Relaxed point defects in CaHfO3 (Pnma)

Each is one defect in a periodic cell, named by the atoms that it adds and removes. Nearby atoms may have rearranged, and its site needn't be the most stable one. Unless it was free, the lattice is the bulk crystal's, which may come from another functional.

One interstitial Cl atom (Ca16ClHf16O48, charge -1), loosely relaxed in r2SCAN:
81
Lattice="0 0 11.11 -5.7343 -7.9688 5.555 5.7343 -7.9688 5.555" pbc="T T T"
Ca -0.11 -1.883 2.825
O -0.785 -3.911 3.501
O 1.476 -3.316 4.15
O -0.222 -5.986 5.143
Cl -2.508 -3.546 5.226
Hf 0.022 -3.957 5.471
Hf -0.001 -7.988 5.599
Ca -2.625 -6.206 5.68
Ca 3.191 -5.915 5.7
O 0.127 -1.966 6.117
O -4.064 -7.686 6.71
O 1.709 -7.541 6.685
O 1.684 -4.389 6.691
O 4.573 -7.547 7.213
O -1.167 -7.547 7.259
O -1.068 -4.318 7.346
O -2.649 -9.956 7.771
O 3.105 -9.989 7.78
Ca 0.318 -5.938 8.183
Hf 2.88 -7.989 8.314
Hf 2.872 -3.99 8.339
Hf -2.868 -11.917 8.406
Hf -2.849 -7.982 8.365
Ca -0.34 -2.079 8.39
Ca -0.249 -10.004 8.461
O -3.029 -5.988 8.878
O 2.705 -5.984 8.88
O 1.018 -11.756 9.249
O 1.217 -8.386 9.502
O -4.523 -8.3 9.528
O 1.178 -3.587 9.47
O 4.117 -8.334 9.924
O -1.704 -3.503 9.922
O -1.601 -11.514 9.993
O -1.701 -8.43 10.019
O -0.18 -6.007 10.443
O -0.204 -13.979 10.554
Hf 0.104 -11.964 11.084
Ca -3.075 -9.986 11.117
Hf -0.065 -7.91 11.107
Ca -2.724 -6.015 11.142
Hf -0.073 -4.023 11.072
Ca 3.123 -5.837 11.215
Ca 2.586 -9.221 11.305
O 0.294 -9.955 11.634
O 0.123 -2.028 11.634
O -4.081 -7.537 12.314
O 1.626 -7.428 12.297
O 1.582 -4.36 12.341
O 1.498 -12.648 12.442
O -1.433 -4.668 12.398
O -1.209 -12.35 12.723
O 4.427 -7.545 12.735
O -1.194 -7.608 12.781
O -2.632 -9.962 13.397
O 2.955 -9.9 13.45
Hf 2.856 -11.961 13.843
Ca 0.092 -5.886 13.85
Hf -2.759 -4.014 13.844
Ca 0.235 -13.955 13.858
Ca -0.242 -9.983 13.914
Hf -2.887 -7.983 13.937
Hf 2.805 -7.872 14.016
O -3.008 -6.005 14.488
O 2.573 -5.92 14.557
O -4.594 -8.44 15.018
O 1.095 -8.391 15.029
O 1.172 -11.517 15.054
O -1.721 -11.548 15.58
O -1.756 -8.363 15.641
O 3.967 -8.349 15.606
O -0.198 -13.926 16.162
Ca -3.211 -9.995 16.615
Ca 2.587 -10.02 16.579
Hf 0.002 -15.914 16.713
Hf 0.002 -11.937 16.692
Hf 5.705 -7.985 16.652
O 0.219 -9.962 17.283
O 1.671 -12.392 17.791
O -1.236 -12.399 18.306
Ca 0.308 -13.843 19.388

One interstitial Cl atom (Ca16ClHf16O48, charge +1), loosely relaxed in r2SCAN:
81
Lattice="0 0 11.11 -5.7343 -7.9688 5.555 5.7343 -7.9688 5.555" pbc="T T T"
Ca -0.267 -1.981 2.842
O 1.11 -3.596 3.901
O -1.751 -3.491 4.469
O -0.273 -5.97 5.061
Ca -2.564 -6.551 5.425
Ca 3.181 -5.953 5.641
Hf 0.025 -4.002 5.638
O 0.19 -1.971 6.078
O 1.719 -7.519 6.646
O -4.078 -7.564 6.737
O 1.719 -4.4 6.653
O -1.176 -7.589 7.195
O 4.552 -7.543 7.169
O -0.942 -4.237 7.459
O -2.689 -9.957 7.801
O 3.07 -9.947 7.794
Hf 2.875 -7.941 8.297
Ca 0.296 -5.999 8.285
Ca -0.31 -9.901 8.386
Hf -2.866 -7.956 8.36
Ca -0.243 -2.005 8.382
Hf -2.778 -3.961 8.463
O -3.011 -5.958 8.907
O 2.677 -5.958 8.873
O 0.965 -11.638 9.204
O 1.184 -8.338 9.438
O -4.56 -8.38 9.451
O 1.226 -3.525 9.498
O 4.097 -8.274 9.926
O -1.768 -11.521 10.014
O -1.689 -8.389 10.005
O -1.705 -3.544 10.089
O -0.157 -13.935 10.55
O -0.203 -5.958 10.564
Hf -0.086 -11.914 11.013
Ca -3.193 -9.947 11.007
Ca 2.652 -9.502 11.123
Hf -5.701 -7.933 11.111
Hf -0.008 -7.938 11.104
Hf 0.026 -3.971 11.138
Hf 0.004 -0.009 11.094
Ca -2.557 -5.966 11.201
Ca 3.178 -5.935 11.172
Cl 2.613 -12.059 11.345
O 0.271 -9.96 11.587
O 0.23 -1.983 11.673
O -3.988 -7.571 12.185
O 1.754 -7.568 12.194
O 1.702 -4.42 12.238
O 1.349 -12.389 12.597
O -1.232 -12.407 12.686
O -1.113 -7.546 12.777
O 4.571 -7.545 12.753
O -1.15 -4.358 12.811
O -2.627 -9.968 13.271
O 3.07 -9.938 13.39
Ca 0.217 -14.016 13.828
Hf -2.839 -8.014 13.808
Hf -2.845 -11.947 13.87
Ca -0.187 -9.999 13.912
Hf 2.89 -7.931 13.922
Ca 0.251 -5.936 13.875
Hf 2.841 -3.977 13.88
O -3.023 -5.989 14.354
O 2.656 -5.963 14.465
O -4.489 -8.363 15.033
O 1.168 -8.366 14.991
O 1.265 -11.429 15.111
O -1.632 -11.511 15.488
O -1.672 -8.415 15.524
O 4.056 -8.382 15.545
O -0.168 -13.916 16.122
Ca -3.129 -10.018 16.584
Ca 2.603 -9.941 16.604
Hf 0.021 -11.932 16.664
Hf 0.065 -7.997 16.665
O 0.229 -9.945 17.254
O 1.734 -12.388 17.736
O -1.208 -12.364 18.291
Ca 0.29 -13.896 19.373
Hf 2.804 -11.94 19.384

One interstitial Cl atom (Ca16ClHf16O48, charge +3), loosely relaxed in r2SCAN:
81
Lattice="0 0 11.11 -5.7343 -7.9688 5.555 5.7343 -7.9688 5.555" pbc="T T T"
Hf 2.878 -4.001 2.819
Ca -0.271 -2.005 2.837
O 1.174 -3.552 3.888
O -1.69 -3.537 4.445
O -0.18 -5.95 5.003
Ca -2.541 -5.432 5.505
Cl -2.832 -7.95 5.581
Hf 5.609 -7.997 5.586
Ca 3.16 -5.911 5.633
Hf 0.065 -3.939 5.551
O 0.235 -1.975 6.137
O 1.674 -7.451 6.714
O 1.727 -4.37 6.667
O -1.549 -7.571 6.83
O -4.145 -7.461 6.795
O 4.572 -7.543 7.241
O -1.146 -4.362 7.213
O -2.688 -9.946 7.83
O 3.099 -9.933 7.77
Ca 0.354 -5.839 8.3
Ca -0.267 -10.061 8.405
Hf 2.865 -7.958 8.367
Hf -2.858 -3.978 8.357
Ca -0.273 -2.057 8.403
Hf -2.946 -8.004 8.51
O -3.053 -5.985 8.898
O 2.681 -5.963 8.877
O 1.19 -11.62 9.445
O 1.132 -8.394 9.389
O 1.181 -3.622 9.444
O -4.61 -8.407 9.475
O -1.705 -11.556 10.015
O -1.687 -8.37 9.992
O 4.009 -8.337 10.039
O -1.684 -3.586 10.003
O -0.196 -5.979 10.547
O -0.207 -13.973 10.559
Hf 0.003 -11.962 11.105
Ca -3.121 -9.989 11.073
Ca 2.592 -9.929 11.076
Hf 0.055 -7.961 11.086
Hf -0.027 -4.011 11.122
Hf 5.711 -7.961 11.151
Ca 3.183 -5.98 11.152
Ca -2.572 -5.935 11.169
O 0.202 -9.958 11.606
O 0.217 -2.005 11.656
O -3.996 -7.562 12.204
O 1.767 -7.588 12.183
O 1.733 -4.405 12.217
O 1.676 -12.284 12.277
O -1.153 -12.372 12.757
O -1.105 -7.539 12.756
O 4.648 -7.53 12.847
O -1.132 -4.394 12.783
O -2.633 -9.948 13.332
O 3.109 -9.957 13.352
Hf -2.802 -7.932 13.744
Ca 0.296 -5.952 13.821
Hf -2.839 -3.945 13.843
Ca 0.243 -13.881 13.871
Hf -2.823 -11.943 13.864
Ca -0.211 -10.01 13.897
Hf 2.915 -7.96 13.854
O -3.002 -5.966 14.375
O 2.667 -5.984 14.449
O 1.199 -11.512 15.026
O 1.195 -8.384 14.968
O -4.3 -8.358 15.246
O -1.561 -8.458 15.448
O -1.639 -11.603 15.509
O 4.057 -8.449 15.535
O -0.163 -13.933 16.172
Ca 2.618 -10.027 16.59
Hf 0.188 -7.925 16.598
Hf 0.035 -11.927 16.677
Ca -3.175 -10.465 16.691
O 0.236 -9.903 17.227
O 1.748 -12.321 17.758
O -1.142 -12.277 18.343
Ca 0.314 -13.845 19.393

One interstitial Cl atom (Ca16ClHf16O48, atomic moments summing to 0.9 μB), loosely relaxed in r2SCAN:
81
Lattice="0 0 11.11 -5.7343 -7.9688 5.555 5.7343 -7.9688 5.555" pbc="T T T"
Ca -0.092 -1.921 2.804
O 1.204 -3.604 3.881
O -1.614 -3.466 4.376
O -0.277 -5.971 5.052
Ca -2.571 -5.274 5.373
Hf -0.047 -7.97 5.595
Ca 3.134 -5.995 5.595
Hf 0.079 -3.933 5.554
Cl -3.239 -7.608 5.92
O 0.224 -2.013 6.19
O 1.72 -4.436 6.647
O 1.66 -7.529 6.663
O 4.362 -7.381 7.025
O -1.193 -4.372 7.17
O -0.962 -7.755 7.441
O -4.758 -7.786 7.476
O 3.155 -9.919 7.678
O -2.681 -9.977 7.77
Ca 0.286 -5.98 8.224
Hf 2.884 -7.944 8.28
Hf 2.871 -3.991 8.3
Ca -0.255 -9.897 8.39
Hf -2.834 -7.989 8.44
Hf -2.856 -3.994 8.357
Ca -0.304 -1.983 8.432
O -3.033 -6 8.903
O 2.669 -5.974 8.882
O 1.184 -3.568 9.412
O 1.322 -11.544 9.502
O 1.256 -8.428 9.486
O -4.351 -8.601 9.725
O -1.638 -11.513 9.934
O 4.17 -8.363 9.882
O -1.657 -8.42 10.038
O -1.686 -3.555 9.993
O -0.125 -13.929 10.545
O -0.186 -5.98 10.516
Ca 2.639 -9.836 11.007
Hf 0.016 -11.922 11.078
Ca -3.06 -9.989 11.069
Hf -5.661 -7.99 11.143
Hf 0.037 -7.958 11.111
Hf 0.021 -4.001 11.075
Ca -2.547 -6.006 11.212
Ca 3.216 -5.987 11.156
O 0.249 -9.949 11.648
O 0.249 -1.988 11.552
O 1.745 -7.539 12.203
O 1.78 -4.356 12.151
O 1.629 -12.368 12.317
O -3.993 -7.504 12.256
O -1.201 -12.319 12.691
O -1.133 -7.55 12.755
O 4.571 -7.568 12.753
O -1.084 -4.407 12.751
O -2.662 -9.971 13.336
O 3.047 -9.963 13.343
Ca 0.164 -13.775 13.849
Hf -2.791 -3.897 13.775
Ca -0.238 -9.949 13.943
Hf -2.851 -7.979 13.902
Hf 2.868 -7.964 13.872
Ca 0.257 -5.994 13.877
O -2.95 -5.935 14.337
O 2.658 -5.975 14.414
O -4.678 -8.297 14.838
O 1.178 -11.538 15.006
O 1.199 -8.36 15.038
O -1.546 -8.603 15.403
O -1.648 -11.662 15.506
O 4.039 -8.387 15.532
O -0.122 -13.972 16.137
Ca 2.555 -9.916 16.53
Ca -3.081 -10.233 16.581
Hf 5.677 -7.962 16.641
Hf 0.045 -11.967 16.678
O 0.226 -9.989 17.215
O 1.771 -12.342 17.742
O -1.125 -12.407 18.317
Ca 0.357 -14.005 19.372
Hf -2.823 -11.966 19.42

One interstitial Cl atom (Ca16ClHf16O48, charge +2, atomic moments summing to 0.9 μB), loosely relaxed in r2SCAN:
81
Lattice="0 0 11.11 -5.7343 -7.9688 5.555 5.7343 -7.9688 5.555" pbc="T T T"
Hf 2.878 -4.013 2.834
Ca -0.227 -1.975 2.803
O 1.152 -3.576 3.884
O -1.704 -3.549 4.451
O -0.263 -5.98 5.052
Ca -2.603 -5.428 5.502
Cl -2.86 -7.961 5.555
Hf 0.123 -7.936 5.579
Ca 3.19 -5.952 5.642
Hf 0.046 -3.952 5.557
O 0.233 -1.985 6.119
O 1.753 -7.533 6.649
O 1.714 -4.408 6.653
O -4.123 -7.391 6.791
O 4.599 -7.559 7.221
O -1.164 -4.353 7.215
O -1.042 -7.662 7.356
O 3.11 -9.943 7.753
O -2.695 -9.955 7.853
Hf 2.887 -7.967 8.348
Ca 0.306 -5.911 8.279
Ca -0.268 -9.985 8.376
Ca -0.27 -2.05 8.385
Hf -2.843 -7.974 8.468
O -3.039 -5.963 8.898
O 2.675 -5.982 8.86
O 1.17 -8.391 9.429
O 1.203 -11.58 9.456
O -4.569 -8.393 9.454
O 1.204 -3.599 9.454
O -1.705 -11.534 10.014
O 4.035 -8.367 10.009
O -1.675 -3.543 10.012
O -1.72 -8.36 10.063
O -0.195 -5.966 10.549
O -0.181 -13.94 10.573
Ca -3.14 -9.968 11.046
Hf -0.006 -11.926 11.106
Ca 2.587 -9.92 11.068
Hf 0.037 -7.954 11.11
Hf 5.734 -7.967 11.114
Hf -0.007 -3.999 11.11
Ca -2.556 -5.951 11.176
Ca 3.185 -6.002 11.155
O 0.201 -9.938 11.641
O 0.3 -1.97 11.611
O -3.975 -7.56 12.154
O 1.733 -7.55 12.216
O 1.739 -4.405 12.22
O 1.666 -12.25 12.292
O -1.165 -12.384 12.743
O -1.134 -7.527 12.766
O 4.597 -7.525 12.792
O -1.116 -4.374 12.783
O -2.662 -9.956 13.325
O 3.097 -9.937 13.362
Ca 0.269 -13.901 13.837
Hf -2.859 -7.946 13.754
Hf -2.842 -11.961 13.851
Hf 2.879 -11.928 13.925
Ca -0.237 -9.989 13.939
Hf 2.882 -7.955 13.874
Ca 0.265 -5.979 13.86
O -3.005 -5.966 14.371
O 2.662 -5.977 14.473
O -4.673 -8.251 14.851
O 1.204 -11.502 15.034
O 1.164 -8.358 14.995
O -1.586 -8.53 15.437
O -1.624 -11.639 15.481
O 4.005 -8.383 15.58
O -0.164 -13.951 16.136
Ca 2.581 -9.975 16.584
Hf 5.645 -7.985 16.638
Hf 0.044 -11.964 16.67
Ca -3.084 -10.499 16.727
O 0.216 -9.949 17.204
O 1.743 -12.353 17.763
O -1.169 -12.304 18.318
Ca 0.303 -13.905 19.404
Hf 2.893 -11.91 19.392
